Relaxed point defects in Ba4SiP4 (P-43n)

Each is one defect in a periodic cell, named by the atoms that it adds and removes. Nearby atoms may have rearranged, and its site needn't be the most stable one. Unless it was free, the lattice is the bulk crystal's, which may come from another functional.

One interstitial Si atom (Ba32P32Si9, charge +3, atomic moments summing to 0.3 μB), loosely relaxed in r2SCAN:
73
Lattice="13.0829 0 0 0 13.0829 0 0 0 13.0829" pbc="T T T"
Si 0.004 0.016 0.007
Si 6.56 0.013 0.002
Si 6.551 3.196 0.005
Si 6.544 9.915 0.009
Ba 11.386 4.661 1.23
Ba 1.708 8.456 1.228
P 11.822 1.353 1.34
P 5.395 1.635 1.251
P 7.934 4.455 1.292
P 5.155 8.648 1.275
P 7.708 11.446 1.28
P 1.276 11.763 1.341
Ba 1.935 1.929 1.906
Ba 4.795 5.431 1.933
Ba 8.308 7.69 1.928
Ba 11.162 11.185 1.912
Ba 8.744 1.374 2.002
P 1.438 5.241 2.025
P 11.663 7.869 2.009
Ba 4.35 11.724 2.014
Si 0.007 6.559 3.289
P 11.769 5.144 4.521
P 1.326 7.978 4.518
Ba 11.934 1.773 4.681
Ba 8.488 4.651 4.695
Ba 4.611 8.469 4.696
Ba 1.162 11.349 4.688
Ba 5.34 1.914 4.768
Ba 7.76 11.206 4.774
P 2.054 1.41 5.192
P 8.554 1.372 5.21
P 5.232 5.235 5.206
P 7.863 7.877 5.198
P 4.548 11.747 5.215
P 11.045 11.704 5.195
Ba 1.916 4.812 5.335
Ba 11.178 8.309 5.324
Si 3.28 0.016 6.548
Si 9.824 0.019 6.546
Si 6.546 6.559 6.548
Ba 11.178 4.808 7.763
Ba 1.925 8.308 7.76
P 4.558 1.367 7.877
P 11.06 1.408 7.897
P 7.862 5.241 7.896
P 5.235 7.883 7.889
P 2.052 11.71 7.907
P 8.551 11.753 7.884
Ba 7.771 1.918 8.323
Ba 5.339 11.199 8.324
Ba 1.17 1.772 8.408
Ba 4.609 4.65 8.398
Ba 8.487 8.468 8.397
Ba 11.932 11.346 8.411
P 1.326 5.139 8.577
P 11.78 7.974 8.562
Si 0.011 6.56 9.8
Ba 4.352 1.388 11.08
P 11.659 5.247 11.073
P 1.441 7.877 11.073
Ba 8.739 11.739 11.091
Ba 11.163 1.933 11.181
Ba 8.302 5.431 11.168
Ba 4.794 7.673 11.159
Ba 1.928 11.187 11.185
P 1.276 1.35 11.751
P 7.714 1.666 11.815
P 5.157 4.456 11.816
P 7.93 8.66 11.805
P 5.388 11.472 11.841
P 11.816 11.764 11.755
Ba 1.709 4.666 11.866
Ba 11.388 8.457 11.857

P in place of one Ba atom (Ba31P33Si8, charge +1), relaxed in r2SCAN:
72
Lattice="13.0829 0 0 0 13.0829 0 0 0 13.0829" pbc="T T T"
Si 0.018 0.02 0.031
Si 6.537 9.824 0.042
P 5.184 2.028 1.223
Ba 11.33 4.631 1.24
Ba 1.765 8.453 1.229
P 11.751 1.326 1.35
P 7.941 4.515 1.271
P 5.122 8.573 1.342
P 1.332 11.774 1.365
P 7.845 11.077 1.465
Ba 4.649 11.969 1.732
Ba 8.291 1.236 1.793
Ba 4.793 5.237 1.946
Ba 8.281 7.708 1.934
Ba 11.137 11.171 1.883
Ba 1.993 1.919 1.977
P 1.425 5.238 2.036
P 11.68 7.87 2.031
Si 0.003 6.544 3.286
P 11.754 5.112 4.522
Ba 11.831 1.775 4.624
Ba 8.132 4.479 4.64
P 1.31 7.978 4.55
Ba 4.613 8.504 4.617
Ba 1.082 11.359 4.634
Ba 7.823 11.014 4.79
P 5.16 5.429 5.207
P 7.905 7.865 5.226
P 10.973 11.73 5.217
P 4.824 12.114 5.172
P 8.114 1.125 5.314
P 1.829 1.393 5.285
Ba 1.974 4.752 5.294
Ba 11.153 8.235 5.33
P 5.898 1.072 5.447
Si 3.24 0.112 6.454
Si 6.539 6.638 6.54
Si 9.728 12.976 6.668
P 4.86 1.32 7.533
Ba 11.157 4.853 7.724
P 10.966 1.447 7.791
P 7.846 5.241 7.845
Ba 1.944 8.261 7.764
P 2.16 11.746 7.832
P 5.261 7.969 7.891
P 8.593 11.681 8.079
Ba 7.825 2.017 8.413
Ba 4.636 4.697 8.366
Ba 5.385 11.175 8.359
Ba 1.059 1.776 8.454
P 1.337 5.115 8.548
Ba 8.487 8.435 8.515
Ba 11.898 11.297 8.51
P 11.801 7.964 8.561
Si 0.024 6.531 9.815
P 11.689 5.212 11.048
P 1.43 7.862 11.06
Ba 11.149 1.937 11.244
Ba 8.307 5.369 11.173
Ba 4.804 7.764 11.195
Ba 1.948 11.163 11.219
Ba 4.633 1.229 11.276
Ba 8.474 11.874 11.408
P 5.159 4.541 11.644
P 7.889 2.014 11.655
P 5.236 11.096 11.699
P 1.331 1.326 11.76
P 7.969 8.584 11.815
P 11.797 11.767 11.764
Ba 1.773 4.63 11.893
Ba 11.359 8.438 11.892
Si 6.53 3.284 12.987

P in place of one Ba atom (Ba31P33Si8, charge +3), loosely relaxed in r2SCAN:
72
Lattice="13.0829 0 0 0 13.0829 0 0 0 13.0829" pbc="T T T"
Si 6.509 9.866 0.027
Si 0.061 12.835 0.036
P 0.814 2.4 0.933
Ba 11.283 4.778 1.236
Ba 1.769 8.367 1.228
P 8.058 4.595 1.279
P 5.068 8.591 1.31
P 1.229 11.461 1.276
P 12.074 1.392 1.36
P 5.483 2.022 1.407
P 7.833 11.111 1.423
Ba 4.495 12.046 1.727
Ba 8.489 1.22 1.781
P 1.474 4.091 1.825
Ba 4.832 5.17 1.862
Ba 8.169 7.78 1.933
P 11.595 7.918 2.006
Ba 11.086 11.107 1.978
Si 12.678 6.927 3.606
P 1.329 7.912 4.446
Ba 8.357 4.624 4.607
P 11.696 5.253 4.557
Ba 4.638 8.508 4.592
Ba 1.262 11.469 4.621
Ba 12.012 1.847 4.685
Ba 5.203 1.92 4.742
Ba 7.678 11.272 4.774
P 8.607 1.379 5.116
P 11.13 11.796 5.133
Ba 1.867 4.734 5.239
P 5.149 5.259 5.187
P 7.797 7.921 5.219
P 4.492 11.795 5.163
P 2.022 1.434 5.421
Ba 10.879 8.567 5.601
Si 9.858 0.05 6.495
Si 6.498 6.577 6.533
Si 3.299 -0.001 6.653
Ba 1.94 8.257 7.75
P 11.123 1.452 7.843
Ba 11.12 4.825 7.787
P 7.851 5.252 7.821
P 5.184 7.865 7.87
P 8.668 11.727 7.883
P 4.589 1.277 8.045
P 2.053 11.645 7.951
Ba 7.791 1.927 8.256
Ba 5.382 11.156 8.295
Ba 4.647 4.593 8.405
Ba 11.917 11.392 8.425
Ba 1.255 1.753 8.465
P 1.278 5.108 8.494
Ba 8.364 8.481 8.528
P 11.775 7.976 8.62
Si 0.014 6.529 9.812
Ba 11.214 1.976 11.1
P 11.754 5.234 11.125
Ba 8.343 5.385 11.125
P 1.456 7.799 11.097
Ba 2.024 10.98 11.128
Ba 4.887 7.737 11.173
Ba 8.451 11.882 11.302
Ba 4.827 1.236 11.364
P 8.054 2.06 11.656
P 5.254 4.507 11.736
Ba 1.959 4.675 11.668
P 5.233 11.109 11.679
P 11.788 11.867 11.697
Ba 11.333 8.504 11.83
P 7.969 8.617 11.802
P 1.467 1.4 12.238
Si 6.717 3.29 13.066

P in place of one Ba atom (Ba31P33Si8, charge -1), loosely relaxed in r2SCAN:
72
Lattice="13.0829 0 0 0 13.0829 0 0 0 13.0829" pbc="T T T"
Si 6.492 9.841 0.017
P 12.259 1.789 1.217
Ba 11.183 4.793 1.207
Ba 1.732 8.444 1.224
P 7.968 4.62 1.277
P 5.069 8.561 1.315
P 1.278 11.635 1.268
P 5.498 1.992 1.42
P 7.818 11.097 1.416
Ba 8.586 1.222 1.705
Ba 4.494 12.044 1.738
Ba 4.702 5.141 1.872
Ba 8.206 7.787 1.922
Ba 11.203 11.19 1.933
P 1.2 5.199 1.97
P 11.58 7.962 2.06
P 0.95 3.012 2.169
Si 12.908 6.618 3.338
Ba 12.07 1.794 4.541
P 1.299 7.907 4.483
Ba 8.4 4.59 4.596
P 11.647 5.204 4.565
Ba 4.601 8.437 4.598
Ba 1.278 11.388 4.592
Ba 5.253 1.857 4.724
Ba 7.757 11.196 4.761
P 8.602 1.319 5.074
Ba 1.824 4.621 5.136
P 5.172 5.195 5.203
P 7.827 7.868 5.231
P 4.585 11.707 5.151
P 11.139 11.721 5.173
P 2.122 1.32 5.33
Ba 11.101 8.388 5.403
Si 9.887 0.035 6.472
Si 6.508 6.524 6.541
Si 3.34 12.993 6.61
Ba 1.899 8.189 7.726
P 11.134 1.446 7.786
Ba 11.167 4.807 7.757
P 7.851 5.2 7.835
P 5.195 7.812 7.884
P 2.077 11.522 7.85
P 8.66 11.745 7.908
P 4.64 1.207 8.01
Ba 7.804 1.887 8.257
Ba 5.388 11.103 8.315
Ba 1.299 1.716 8.39
Ba 4.584 4.562 8.441
Ba 8.438 8.459 8.476
Ba 11.921 11.41 8.494
P 1.285 5.056 8.582
P 11.777 7.97 8.6
Si 0.024 6.499 9.859
Ba 11.26 1.966 11.064
P 11.655 5.263 11.105
Ba 8.279 5.375 11.126
P 1.422 7.783 11.111
Ba 1.949 11.085 11.131
Ba 4.779 7.694 11.194
Ba 8.444 11.885 11.326
Ba 4.679 1.22 11.381
P 1.427 1.143 11.496
P 7.998 2.076 11.632
P 5.201 11.078 11.685
P 5.154 4.49 11.759
P 7.939 8.6 11.767
Ba 11.337 8.526 11.864
P 11.66 11.972 11.927
Ba 1.701 4.334 12.008
Si 0.233 0.099 13.076
Si 6.653 3.277 13.061

P in place of one Ba atom (Ba31P33Si8, charge -3), relaxed in r2SCAN:
72
Lattice="13.0829 0 0 0 13.0829 0 0 0 13.0829" pbc="T T T"
Si 6.472 9.821 0.024
P 11.547 1.221 1.121
Ba 1.715 8.553 1.236
P 5.418 1.956 1.328
P 8.043 4.529 1.252
Ba 11.593 4.544 1.306
P 5.057 8.549 1.311
P 1.246 11.725 1.311
P 7.786 11.062 1.418
Ba 8.487 1.23 1.749
Ba 4.475 12.029 1.73
Ba 4.662 5.065 1.883
Ba 8.221 7.711 1.898
Ba 11.124 11.189 1.864
P 1.468 5.636 2.06
P 11.535 7.944 2.076
P 1.582 3.51 2.248
Si 12.951 6.764 3.381
Ba 12.221 1.795 4.299
Ba 8.46 4.6 4.576
P 11.75 5.223 4.561
P 1.18 8.13 4.641
Ba 4.57 8.421 4.57
Ba 1.252 11.43 4.609
Ba 5.143 1.905 4.651
Ba 7.745 11.21 4.755
P 8.575 1.341 5.063
P 11.125 11.736 5.135
Ba 1.893 4.765 5.154
P 5.222 5.203 5.201
P 7.823 7.888 5.219
P 4.57 11.726 5.153
P 2.099 1.355 5.391
Ba 11.065 8.418 5.423
Si 9.901 0.065 6.422
Si 6.537 6.532 6.534
Si 3.32 13.014 6.632
P 11.147 1.452 7.724
Ba 11.212 4.779 7.745
P 7.892 5.218 7.834
Ba 1.893 8.237 7.787
P 5.207 7.818 7.873
P 2.093 11.552 7.905
P 8.653 11.753 7.888
P 4.629 1.231 8.004
Ba 7.792 1.884 8.222
Ba 5.376 11.11 8.315
Ba 1.258 1.744 8.44
Ba 11.905 11.385 8.445
Ba 4.618 4.564 8.451
Ba 8.444 8.448 8.495
P 1.343 5.07 8.592
P 11.769 7.912 8.615
Si 0.052 6.449 9.883
Ba 11.17 1.848 11.089
P 11.708 5.155 11.109
P 1.428 7.764 11.134
Ba 8.347 5.318 11.161
Ba 4.764 7.687 11.205
Ba 1.877 11.116 11.155
Ba 4.593 1.214 11.368
Ba 8.475 11.87 11.378
P 7.89 2.03 11.539
P 1.276 1.189 11.586
P 5.167 4.511 11.741
P 5.192 11.061 11.675
P 11.763 11.666 11.708
P 7.919 8.568 11.766
Ba 11.341 8.418 11.882
Ba 1.762 4.385 12.129
Si 6.638 3.244 13.027
Si 0.028 0.025 13.078

P in place of one Ba atom (Ba31P33Si8, charge +2, atomic moments summing to 0.4 μB), relaxed in r2SCAN:
72
Lattice="13.0829 0 0 0 13.0829 0 0 0 13.0829" pbc="T T T"
Si 6.5 9.867 0.033
Si 0.07 12.889 0.053
P 1.043 2.279 1.16
Ba 11.362 4.72 1.212
Ba 1.742 8.363 1.212
P 12.07 1.44 1.324
P 8.069 4.587 1.271
P 5.063 8.582 1.309
P 1.22 11.463 1.284
P 5.5 2.012 1.409
P 7.825 11.108 1.431
Ba 4.468 12.054 1.718
Ba 8.524 1.219 1.759
P 1.482 4.214 1.795
Ba 4.799 5.148 1.851
Ba 8.179 7.775 1.926
P 11.582 7.909 2.009
Ba 11.106 11.128 1.959
Si 12.675 6.909 3.591
P 1.313 7.912 4.446
Ba 8.362 4.619 4.605
P 11.682 5.245 4.55
Ba 4.634 8.497 4.593
Ba 1.264 11.469 4.608
Ba 12.024 1.83 4.65
Ba 5.204 1.914 4.738
Ba 7.682 11.267 4.775
P 8.598 1.37 5.107
P 11.125 11.789 5.146
Ba 1.863 4.717 5.191
P 5.155 5.257 5.18
P 7.794 7.922 5.213
P 4.498 11.783 5.169
P 2.028 1.429 5.425
Ba 10.875 8.56 5.606
Si 9.854 0.055 6.497
Si 6.503 6.571 6.529
Si 3.299 0 6.655
Ba 1.94 8.262 7.746
P 11.121 1.455 7.835
Ba 11.131 4.83 7.776
P 7.852 5.251 7.822
P 5.194 7.869 7.866
P 8.653 11.738 7.892
P 4.59 1.281 8.045
P 2.05 11.652 7.956
Ba 7.781 1.934 8.252
Ba 5.372 11.16 8.302
Ba 4.637 4.597 8.394
Ba 11.907 11.396 8.443
Ba 1.249 1.761 8.478
P 1.291 5.121 8.487
Ba 8.381 8.475 8.51
P 11.776 7.988 8.611
Si 0.023 6.533 9.806
Ba 11.215 1.975 11.125
P 11.735 5.245 11.098
Ba 8.342 5.374 11.131
P 1.454 7.808 11.085
Ba 4.858 7.742 11.171
Ba 1.998 11.019 11.161
Ba 8.449 11.89 11.321
Ba 4.786 1.237 11.383
P 8.034 2.052 11.637
P 5.245 4.508 11.732
Ba 1.901 4.621 11.709
P 5.225 11.107 11.682
P 11.782 11.877 11.717
Ba 11.344 8.507 11.838
P 7.956 8.617 11.794
P 1.431 1.432 12.193
Si 6.716 3.281 13.061

P in place of one Ba atom (Ba31P33Si8, charge -2, atomic moments summing to 0.4 μB), relaxed in r2SCAN:
72
Lattice="13.0829 0 0 0 13.0829 0 0 0 13.0829" pbc="T T T"
Si 6.47 9.823 0.02
P 11.679 1.325 1.151
Ba 1.732 8.551 1.23
P 8.037 4.552 1.252
Ba 11.4 4.601 1.281
P 5.064 8.543 1.316
P 1.252 11.694 1.292
P 5.439 1.975 1.365
P 7.795 11.065 1.408
Ba 8.512 1.2 1.728
Ba 4.477 12.038 1.725
Ba 4.689 5.089 1.872
Ba 8.212 7.736 1.91
Ba 11.144 11.219 1.873
P 1.399 5.542 2.04
P 11.567 7.943 2.062
P 1.452 3.448 2.26
Si 12.935 6.729 3.384
Ba 12.186 1.789 4.361
Ba 8.438 4.599 4.58
P 11.727 5.22 4.57
P 1.237 8.06 4.591
Ba 4.598 8.441 4.582
Ba 1.252 11.436 4.6
Ba 5.21 1.882 4.684
Ba 7.752 11.206 4.753
P 8.589 1.336 5.059
P 4.573 11.728 5.149
P 11.13 11.725 5.138
Ba 1.862 4.736 5.234
P 5.198 5.202 5.196
P 7.831 7.881 5.225
P 2.118 1.375 5.37
Ba 11.072 8.42 5.422
Si 9.903 0.054 6.425
Si 6.527 6.528 6.529
Si 3.332 13.022 6.619
P 11.145 1.448 7.732
Ba 11.196 4.78 7.761
P 7.877 5.209 7.829
Ba 1.9 8.239 7.787
P 5.203 7.815 7.871
P 2.085 11.558 7.878
P 8.657 11.749 7.883
P 4.634 1.224 8.012
Ba 7.8 1.875 8.23
Ba 5.382 11.113 8.314
Ba 1.259 1.726 8.433
Ba 4.622 4.558 8.453
Ba 8.439 8.452 8.486
Ba 11.902 11.386 8.451
P 1.334 5.068 8.597
P 11.775 7.92 8.61
Si 0.041 6.461 9.881
Ba 11.192 1.863 11.084
P 11.7 5.172 11.12
Ba 8.326 5.337 11.142
P 1.426 7.763 11.133
Ba 1.889 11.109 11.146
Ba 4.766 7.69 11.202
Ba 8.455 11.858 11.336
Ba 4.618 1.208 11.377
P 1.315 1.176 11.58
P 7.916 2.035 11.565
P 5.17 4.504 11.749
P 5.185 11.061 11.676
P 11.742 11.724 11.736
P 7.918 8.572 11.766
Ba 11.337 8.449 11.87
Ba 1.749 4.368 12.071
Si 6.647 3.249 13.036
Si 0.064 0.037 13.078

Ba in place of one P atom (Ba33P31Si8, charge +1, atomic moments summing to 0.7 μB), relaxed in r2SCAN:
72
Lattice="13.0829 0 0 0 13.0829 0 0 0 13.0829" pbc="T T T"
Si 6.554 9.898 0
Si 0.058 12.984 0.019
Ba 11.365 4.533 1.213
Ba 1.811 8.439 1.2
P 11.61 1.031 1.283
P 7.978 4.604 1.273
P 5.205 8.591 1.322
P 7.838 11.233 1.337
P 5.218 2.085 1.398
P 1.401 11.734 1.424
Ba 8.437 1.281 1.728
Ba 4.633 11.921 1.771
Ba 1.885 1.865 1.911
Ba 4.819 5.373 1.927
Ba 8.356 7.837 1.874
P 1.441 5.185 2.011
P 11.683 7.785 1.974
Ba 11.528 11.034 2.512
Si 0.028 6.503 3.24
P 11.813 5.069 4.502
P 1.316 7.974 4.476
Ba 8.48 4.676 4.573
Ba 4.679 8.465 4.596
Ba 11.895 1.718 4.662
Ba 7.789 11.208 4.738
Ba 1.359 11.329 4.747
Ba 5.346 1.947 4.781
P 8.631 1.355 5.095
P 4.549 11.806 5.147
P 5.26 5.248 5.221
P 7.9 7.914 5.191
P 2.048 1.448 5.271
Ba 1.956 4.8 5.312
Ba 11.204 8.177 5.362
P 11.109 11.616 5.428
Si 6.594 6.587 6.531
Si 9.798 0.027 6.574
Si 3.302 0.061 6.591
Ba 11.187 4.755 7.732
Ba 1.949 8.287 7.732
P 7.928 5.287 7.84
P 8.446 11.826 7.846
P 11.068 1.397 7.903
P 5.266 7.88 7.864
P 2.035 11.706 7.912
P 4.574 1.333 7.993
Ba 7.766 2.043 8.21
Ba 5.255 11.111 8.196
Ba 4.661 4.66 8.441
Ba 8.539 8.549 8.441
Ba 1.209 1.78 8.484
P 1.398 5.118 8.542
P 11.818 7.884 8.527
Ba 11.843 11.3 8.463
Si 0.065 6.49 9.751
Ba 7.74 12.152 10.884
P 11.723 5.103 11.002
P 1.411 7.879 11.039
Ba 8.276 5.381 11.132
Ba 11.168 1.895 11.172
Ba 4.827 7.813 11.156
Ba 1.911 11.193 11.185
Ba 4.514 1.334 11.351
P 7.83 2.134 11.625
P 8.047 8.8 11.73
P 5.026 11.053 11.722
P 1.311 1.356 11.809
P 5.134 4.618 11.759
Ba 11.363 8.043 11.835
Ba 1.79 4.647 11.887
Ba 10.407 11.257 12.581
Si 6.534 3.351 13.067

Ba in place of one P atom (Ba33P31Si8, charge +3), relaxed in r2SCAN:
72
Lattice="13.0829 0 0 0 13.0829 0 0 0 13.0829" pbc="T T T"
Si 6.57 9.86 0.042
P 11.514 1.059 1.171
Ba 11.372 4.558 1.249
Ba 1.877 8.486 1.182
P 8.006 4.543 1.265
P 7.925 11.21 1.319
P 5.235 2.023 1.411
P 5.3 8.518 1.369
P 1.34 11.786 1.418
Ba 4.636 11.888 1.84
Ba 8.404 1.291 1.863
Ba 1.889 1.878 1.901
Ba 4.843 5.302 1.927
Ba 8.367 7.774 1.921
P 1.462 5.205 2.004
P 11.706 7.793 1.974
Ba 11.398 11.045 2.314
Si 0.06 6.529 3.232
P 11.83 5.09 4.494
P 1.342 7.976 4.471
Ba 8.506 4.648 4.616
Ba 4.691 8.401 4.592
Ba 11.933 1.721 4.662
Ba 1.362 11.313 4.691
Ba 5.373 1.921 4.833
Ba 7.827 11.179 4.803
P 4.578 11.759 5.146
P 8.655 1.323 5.177
P 5.283 5.202 5.22
P 7.912 7.886 5.218
P 2.112 1.441 5.288
Ba 1.964 4.806 5.309
Ba 11.22 8.193 5.345
P 11.148 11.648 5.34
Si 6.605 6.534 6.543
Si 3.337 0.013 6.595
Si 9.86 0.021 6.61
Ba 11.217 4.809 7.717
Ba 1.964 8.246 7.716
P 11.144 1.379 7.938
P 7.938 5.239 7.864
P 5.263 7.8 7.878
P 2.043 11.665 7.874
P 8.63 11.783 8.007
P 4.642 1.207 8.061
Ba 5.212 10.971 8.093
Ba 7.823 2.015 8.276
Ba 11.959 11.278 8.321
Ba 4.667 4.593 8.425
Ba 8.54 8.491 8.432
Ba 1.269 1.764 8.457
P 1.351 5.118 8.587
P 11.815 7.965 8.57
Si 0.058 6.56 9.789
Ba 7.159 12.129 10.754
Ba 11.263 2.224 11.104
P 11.696 5.278 11.078
P 1.424 7.912 11.051
Ba 8.271 5.404 11.155
Ba 4.83 7.739 11.156
Ba 1.877 11.197 11.16
Ba 4.404 1.362 11.406
P 7.911 1.96 11.655
P 5.201 4.504 11.74
P 8.06 8.928 11.668
P 1.224 1.355 11.788
Ba 1.802 4.702 11.893
Ba 11.381 8.226 11.916
P 4.802 10.862 11.906
Ba 10.039 12.037 12.166
Si 6.59 3.251 13.074
Si 13.071 12.978 13.081

Ba in place of one P atom (Ba33P31Si8, charge +5), loosely relaxed in r2SCAN:
72
Lattice="13.0829 0 0 0 13.0829 0 0 0 13.0829" pbc="T T T"
Si 13.055 13.048 0.029
P 5.127 1.965 1.247
Ba 11.283 4.667 1.223
Ba 1.689 8.432 1.196
P 5.08 8.578 1.325
P 11.741 1.31 1.351
P 7.858 4.476 1.378
P 7.781 11.088 1.409
P 1.271 11.753 1.376
Ba 8.448 1.218 1.739
Ba 4.556 11.818 1.747
Ba 4.731 5.403 1.842
Ba 11.057 11.141 1.839
Ba 1.827 1.949 1.857
Ba 8.231 7.748 1.897
P 1.381 5.227 2.037
P 11.634 7.883 2.038
Si 13.045 6.549 3.266
Ba 5.285 2.151 4.24
P 11.743 5.121 4.505
P 1.279 7.957 4.546
Ba 0.921 11.183 4.484
Ba 11.838 1.762 4.593
Ba 8.455 4.685 4.62
Ba 4.575 8.411 4.601
Ba 7.819 11.062 4.673
P 5.205 5.171 5.236
P 4.716 11.851 5.236
P 8.417 1.413 5.298
Ba 1.882 4.853 5.319
P 7.788 7.905 5.258
Ba 11.104 8.26 5.303
P 10.925 11.682 5.253
P 2.216 1.5 5.369
Si 3.045 12.792 6.253
Si 6.518 6.531 6.53
Si 9.743 0.047 6.572
Ba 6.14 0.768 7.259
Ba 11.281 4.903 7.678
P 11.263 1.346 7.754
Ba 1.821 8.249 7.773
P 7.841 5.26 7.87
P 5.13 7.729 7.886
P 2.195 11.765 7.959
P 8.412 11.971 8.038
Ba 1.118 1.786 8.507
Ba 4.608 4.74 8.491
P 11.755 7.968 8.548
Ba 8.491 8.421 8.484
Ba 5.301 10.663 8.477
Ba 11.807 11.325 8.505
P 1.318 5.126 8.566
Ba 8.637 2.434 8.712
Si 13.05 6.533 9.837
P 11.61 5.194 11.025
P 1.362 7.845 11.075
Ba 1.864 11.12 11.25
Ba 11.234 1.923 11.308
Ba 8.242 5.441 11.273
Ba 4.712 7.706 11.262
Ba 4.585 1.194 11.423
Ba 8.409 11.893 11.376
P 7.812 2.03 11.692
P 5.087 4.506 11.733
P 7.886 8.614 11.74
P 5.143 11.083 11.693
P 1.314 1.293 11.775
P 11.739 11.757 11.762
Ba 1.716 4.634 11.873
Ba 11.297 8.455 11.872
Si 6.495 3.292 13.058
Si 6.483 9.828 13.078

Ba in place of one P atom (Ba33P31Si8, charge -1, atomic moments summing to 0.6 μB), relaxed in r2SCAN:
72
Lattice="13.0829 0 0 0 13.0829 0 0 0 13.0829" pbc="T T T"
Si 0.072 13.013 0.021
Ba 11.389 4.567 1.204
Ba 1.77 8.452 1.175
P 11.65 1.108 1.296
P 7.995 4.593 1.262
P 5.181 8.598 1.314
P 7.859 11.206 1.336
P 5.231 2.084 1.397
P 1.437 11.768 1.416
Ba 8.457 1.253 1.689
Ba 4.645 11.912 1.747
Ba 8.38 7.853 1.849
Ba 1.869 1.882 1.916
Ba 4.825 5.378 1.908
P 1.476 5.195 1.998
P 11.685 7.809 1.995
Ba 11.54 11.051 2.445
Si 0.05 6.499 3.243
P 11.84 5.035 4.504
P 1.355 7.96 4.49
Ba 11.882 1.699 4.644
Ba 8.505 4.668 4.561
Ba 4.676 8.464 4.586
Ba 7.793 11.187 4.731
Ba 1.334 11.316 4.712
Ba 5.339 1.93 4.765
P 8.609 1.343 5.083
P 4.547 11.803 5.129
P 5.276 5.232 5.215
P 7.915 7.901 5.181
P 2.038 1.448 5.261
Ba 1.962 4.785 5.306
Ba 11.237 8.173 5.334
P 11.084 11.587 5.407
Si 6.605 6.58 6.521
Si 3.282 0.046 6.57
Si 9.794 0.016 6.559
Ba 11.199 4.758 7.716
Ba 1.956 8.285 7.735
P 7.929 5.275 7.838
P 5.272 7.879 7.846
P 8.421 11.833 7.84
P 11.059 1.398 7.886
P 2.018 11.694 7.889
P 4.554 1.334 7.978
Ba 7.761 2.03 8.2
Ba 5.238 11.126 8.21
Ba 4.655 4.664 8.448
Ba 8.549 8.551 8.441
Ba 1.205 1.766 8.488
P 1.383 5.091 8.514
P 11.831 7.896 8.527
Ba 11.822 11.291 8.461
Si 0.072 6.484 9.747
Ba 7.809 12.123 10.914
P 11.716 5.078 10.983
P 1.498 7.809 11.013
Ba 8.307 5.38 11.134
Ba 11.173 1.899 11.174
Ba 4.841 7.824 11.153
Ba 1.844 11.153 11.206
Ba 4.522 1.311 11.351
P 7.818 2.126 11.601
P 8.054 8.769 11.728
P 5.035 11.058 11.691
P 1.339 1.355 11.79
P 5.13 4.621 11.758
Ba 11.394 8.062 11.833
Ba 1.79 4.638 11.871
Ba 10.47 11.259 12.541
Si 6.539 3.347 13.054
Si 6.553 9.892 13.074

Ba in place of one P atom (Ba33P31Si8, charge -3), relaxed in r2SCAN:
72
Lattice="13.0829 0 0 0 13.0829 0 0 0 13.0829" pbc="T T T"
Si 6.521 9.87 0.024
Si 0.071 13.013 0.03
Ba 11.397 4.578 1.2
Ba 1.797 8.463 1.175
P 11.652 1.133 1.312
P 8.003 4.576 1.275
P 5.167 8.578 1.34
P 5.231 2.072 1.429
P 7.834 11.174 1.363
P 1.472 11.783 1.406
Ba 8.461 1.239 1.695
Ba 4.655 11.918 1.748
Ba 1.862 1.898 1.928
Ba 4.839 5.365 1.916
Ba 8.399 7.854 1.856
P 1.492 5.219 2.004
P 11.694 7.835 1.995
Ba 11.595 11.072 2.445
Si 0.045 6.518 3.239
P 11.839 5.034 4.503
P 1.356 7.98 4.497
Ba 8.509 4.654 4.573
Ba 4.674 8.472 4.595
Ba 11.859 1.702 4.654
Ba 7.799 11.175 4.749
Ba 1.316 11.34 4.69
Ba 5.322 1.927 4.789
P 8.573 1.323 5.09
P 4.53 11.804 5.127
P 5.263 5.231 5.221
P 7.915 7.885 5.194
P 2.03 1.472 5.267
Ba 1.945 4.798 5.312
Ba 11.247 8.183 5.329
P 11.063 11.588 5.387
Si 6.595 6.57 6.531
Si 3.263 0.048 6.576
Si 9.783 0.029 6.571
Ba 11.206 4.802 7.738
Ba 1.96 8.294 7.75
P 11.042 1.461 7.872
P 7.909 5.257 7.856
P 5.266 7.883 7.853
P 2.007 11.688 7.871
P 8.405 11.838 7.871
P 4.527 1.335 8.003
Ba 7.765 2.015 8.239
Ba 5.23 11.155 8.218
Ba 11.8 11.31 8.415
Ba 1.175 1.765 8.498
Ba 4.64 4.66 8.468
P 1.361 5.099 8.521
P 11.846 7.963 8.543
Ba 8.548 8.545 8.471
Si 0.063 6.517 9.767
Ba 7.797 12.032 10.943
P 11.663 5.087 10.994
P 1.517 7.839 11.022
Ba 11.169 1.924 11.188
Ba 8.307 5.353 11.172
Ba 4.854 7.828 11.155
Ba 1.82 11.176 11.181
Ba 4.518 1.296 11.373
P 7.802 2.076 11.621
P 4.991 11.037 11.684
P 1.337 1.371 11.808
P 5.102 4.607 11.776
Ba 11.399 8.101 11.841
P 8.054 8.755 11.757
Ba 1.769 4.656 11.853
Ba 10.444 11.327 12.599
Si 6.532 3.329 13.065
